Relaxed structures: Pm-3m TbHg(111) on P63mc AlN(10-10)

2 cells of TbHg(111) on 3 of AlN(10-10), with [10-1] along [0001]; the film is strained by +2.8% and −4.9% in the plane and +1.1% along its normal. The learned potential PET-MAD placed the film on the substrate, for up to three pairs of terminations. DFT then relaxed up to 6 Å on each side of the interface, with the rest of the substrate held and the rest of the film rigid, and the same atoms of each slab alone.

The interface (42 Al, 12 Hg, 42 N and 12 Tb atoms), relaxed in r2SCAN+rVV10:
108
Lattice="0 4.9718 0 -9.3047 0 0 0 0 44.8" pbc="T T F"
N -6.205 3.088 7.068
N -3.103 3.088 7.068
N -0.002 3.088 7.068
Al -6.206 4.838 7.264
Al -3.104 4.838 7.264
Al -0.003 4.838 7.264
Al -7.755 2.504 7.834
Al -4.653 2.504 7.834
Al -1.552 2.504 7.834
N -7.756 0.605 7.897
N -4.655 0.605 7.897
N -1.553 0.605 7.897
N -7.755 3.065 9.707
N -4.654 3.065 9.707
N -1.552 3.065 9.707
Al -7.755 4.949 9.743
Al -4.654 4.949 9.743
Al -1.552 4.949 9.743
N -6.205 0.586 10.594
N -3.103 0.586 10.594
N -0.002 0.586 10.594
Al -6.204 2.49 10.59
Al -3.103 2.49 10.59
Al -0.001 2.49 10.59
N -6.203 3.066 12.388
N -3.102 3.066 12.388
N 0 3.066 12.388
Al -6.203 4.963 12.388
Al -3.102 4.963 12.388
Al 0 4.963 12.388
N -7.754 0.58 13.284
N -4.652 0.58 13.284
N -1.551 0.58 13.284
Al -7.754 2.478 13.284
Al -4.652 2.478 13.284
Al -1.551 2.478 13.284
N -7.754 3.066 15.074
N -4.652 3.066 15.074
N -1.551 3.066 15.074
Al -7.754 4.963 15.074
Al -4.652 4.963 15.074
Al -1.551 4.963 15.074
N -6.203 0.58 15.97
N -3.102 0.58 15.97
N 0 0.58 15.97
Al -6.203 2.478 15.97
Al -3.102 2.478 15.97
Al 0 2.478 15.97
N -6.203 3.066 17.76
N -3.102 3.066 17.76
N 0 3.066 17.76
Al -6.203 4.963 17.76
Al -3.102 4.963 17.76
Al 0 4.963 17.76
N -7.754 0.58 18.656
N -4.652 0.58 18.656
N -1.551 0.58 18.656
Al -7.754 2.478 18.656
Al -4.652 2.478 18.656
Al -1.551 2.478 18.656
N -7.744 3.069 20.44
Al -7.726 4.963 20.43
Al -1.585 4.965 20.441
N -4.636 3.062 20.456
N -1.57 3.066 20.462
Al -4.644 4.964 20.471
N 0 0.596 21.236
Al -9.302 2.478 21.308
Al -6.192 2.47 21.326
N -6.194 0.576 21.367
N -3.109 0.568 21.412
Al -3.107 2.47 21.394
Al -0.003 4.97 22.965
N -9.293 3.087 23.108
N -6.19 3.073 23.101
N -3.111 3.055 23.24
Al -6.223 4.968 23.197
Al -3.081 4.969 23.267
N -7.83 0.585 23.949
N -1.455 0.569 23.983
Al -1.506 2.43 24.03
Al -7.731 2.452 23.984
Al -4.707 2.46 24.061
N -4.671 0.575 24.169
Tb -9.228 0.137 25.772
Tb -4.938 0.338 26.461
Hg -6.848 2.88 26.464
Hg -1.629 2.664 26.74
Hg -7.742 0.385 28.314
Hg -3.905 2.824 28.353
Tb -1.816 0.341 29.106
Tb -6.71 2.86 29.461
Hg -4.869 0.365 30.088
Hg -0.472 2.833 30.472
Tb -8.114 0.35 31.451
Tb -3.462 2.836 31.451
Hg -1.911 0.35 32.529
Hg -6.563 2.836 32.529
Tb -4.958 0.346 33.565
Tb -0.305 2.832 33.565
Hg -8.032 0.348 34.717
Hg -3.38 2.834 34.717
Tb -1.773 0.34 35.791
Tb -6.425 2.826 35.791
Hg -4.859 0.344 37.086
Hg -0.206 2.83 37.086
Tb -7.912 0.344 37.818
Tb -3.259 2.829 37.818

The strained slab of Pm-3m TbHg(111) alone (12 Hg and 12 Tb atoms), relaxed in r2SCAN+rVV10:
24
Lattice="0 4.9718 0 -9.3047 0 0 0 0 25.6" pbc="T T F"
Hg -2.105 0.299 7.082
Hg -6.757 2.785 7.083
Tb -5.11 0.299 7.912
Tb -0.459 2.785 7.911
Hg -8.192 0.299 8.905
Hg -3.54 2.785 8.909
Tb -1.943 0.298 10.065
Tb -6.598 2.784 10.065
Hg -5.001 0.299 11.125
Hg -0.349 2.784 11.126
Tb -8.083 0.298 12.199
Tb -3.43 2.784 12.199
Hg -1.88 0.298 13.277
Hg -6.532 2.784 13.277
Tb -4.926 0.294 14.313
Tb -0.274 2.78 14.313
Hg -8.001 0.295 15.466
Hg -3.348 2.781 15.466
Tb -1.742 0.288 16.539
Tb -6.394 2.774 16.539
Hg -4.828 0.292 17.834
Hg -0.175 2.778 17.834
Tb -7.88 0.291 18.566
Tb -3.228 2.777 18.566

The interface (42 Al, 12 Hg, 42 N and 12 Tb atoms), relaxed in r2SCAN+rVV10:
108
Lattice="0 4.9718 0 -9.3047 0 0 0 0 44.8" pbc="T T F"
N -6.205 3.088 7.118
N -3.103 3.088 7.118
N -0.002 3.088 7.118
Al -6.206 4.838 7.314
Al -3.104 4.838 7.314
Al -0.003 4.838 7.314
N -7.756 0.605 7.947
N -4.655 0.605 7.947
N -1.553 0.605 7.947
Al -7.755 2.504 7.884
Al -4.653 2.504 7.884
Al -1.552 2.504 7.884
N -7.755 3.065 9.757
N -4.654 3.065 9.757
N -1.552 3.065 9.757
Al -7.755 4.949 9.793
Al -4.654 4.949 9.793
Al -1.552 4.949 9.793
N -6.205 0.586 10.644
N -3.103 0.586 10.644
N -0.002 0.586 10.644
Al -6.204 2.49 10.64
Al -3.103 2.49 10.64
Al -0.001 2.49 10.64
N -6.203 3.066 12.438
N -3.102 3.066 12.438
N 0 3.066 12.438
Al -6.203 4.963 12.438
Al -3.102 4.963 12.438
Al 0 4.963 12.438
N -7.754 0.58 13.333
N -4.652 0.58 13.333
N -1.551 0.58 13.333
Al -7.754 2.478 13.333
Al -4.652 2.478 13.333
Al -1.551 2.478 13.333
N -7.754 3.066 15.124
N -4.652 3.066 15.124
N -1.551 3.066 15.124
Al -7.754 4.963 15.124
Al -4.652 4.963 15.124
Al -1.551 4.963 15.124
N -6.203 0.58 16.02
N -3.102 0.58 16.02
N 0 0.58 16.02
Al -6.203 2.478 16.02
Al -3.102 2.478 16.02
Al 0 2.478 16.02
N -6.203 3.066 17.81
N -3.102 3.066 17.81
N 0 3.066 17.81
Al -6.203 4.963 17.81
Al -3.102 4.963 17.81
Al 0 4.963 17.81
N -7.754 0.58 18.706
N -4.652 0.58 18.706
N -1.551 0.58 18.706
Al -7.754 2.478 18.706
Al -4.652 2.478 18.706
Al -1.551 2.478 18.706
N -7.754 3.062 20.498
N -4.644 3.068 20.508
N -1.555 3.063 20.514
Al -7.764 4.96 20.497
Al -4.657 4.962 20.475
Al -1.54 4.964 20.506
N -9.301 0.566 21.416
N -6.198 0.579 21.356
N -3.116 0.59 21.365
Al -9.299 2.461 21.397
Al -6.203 2.468 21.387
Al -3.102 2.483 21.416
Al -3.158 0.017 23.128
Al -6.192 4.956 23.128
N -0.001 3.049 23.191
N -6.196 3.073 23.176
N -3.092 3.075 23.277
Al -9.288 4.948 23.254
N -1.603 0.496 24.026
N -7.692 0.605 24.06
N -4.682 0.583 24.116
Al -1.496 2.334 24.096
Al -7.774 2.5 24.083
Al -4.664 2.478 24.128
Tb -2.531 4.451 25.912
Tb -6.347 0.771 25.961
Hg -0.57 1.8 26.743
Hg -5.212 3.298 26.967
Tb -8.295 3.921 27.945
Tb -3.238 1.567 28.287
Hg -6.578 1.487 29.112
Hg -1.761 3.987 29.259
Tb -5 3.976 30.061
Tb -0.154 1.481 30.232
Hg -3.31 1.47 31.281
Hg -7.963 3.956 31.281
Tb -6.412 1.47 32.36
Tb -1.759 3.956 32.36
Hg -0.183 1.471 33.417
Hg -4.835 3.957 33.417
Tb -3.258 1.465 34.489
Tb -7.911 3.951 34.489
Hg -6.32 1.468 35.652
Hg -1.668 3.954 35.652
Tb -0.097 1.467 36.639
Tb -4.749 3.952 36.639
Hg -3.097 1.468 37.525
Hg -7.749 3.954 37.525

The strained slab of Pm-3m TbHg(111) alone (12 Hg and 12 Tb atoms), relaxed in r2SCAN+rVV10:
24
Lattice="0 4.9718 0 -9.3047 0 0 0 0 25.6" pbc="T T F"
Tb -6.604 1.372 7.164
Tb -1.951 3.858 7.164
Hg -0.333 1.372 7.869
Hg -4.985 3.858 7.867
Tb -3.495 1.372 9.129
Tb -8.145 3.858 9.13
Hg -6.564 1.372 10.229
Hg -1.913 3.858 10.228
Tb -0.315 1.372 11.26
Tb -4.967 3.858 11.261
Hg -3.35 1.372 12.328
Hg -8.002 3.857 12.328
Tb -6.452 1.372 13.407
Tb -1.799 3.857 13.407
Hg -0.223 1.373 14.464
Hg -4.875 3.859 14.464
Tb -3.298 1.367 15.536
Tb -7.951 3.853 15.536
Hg -6.36 1.37 16.699
Hg -1.708 3.856 16.699
Tb -0.136 1.368 17.686
Tb -4.789 3.854 17.686
Hg -3.136 1.37 18.572
Hg -7.789 3.856 18.572
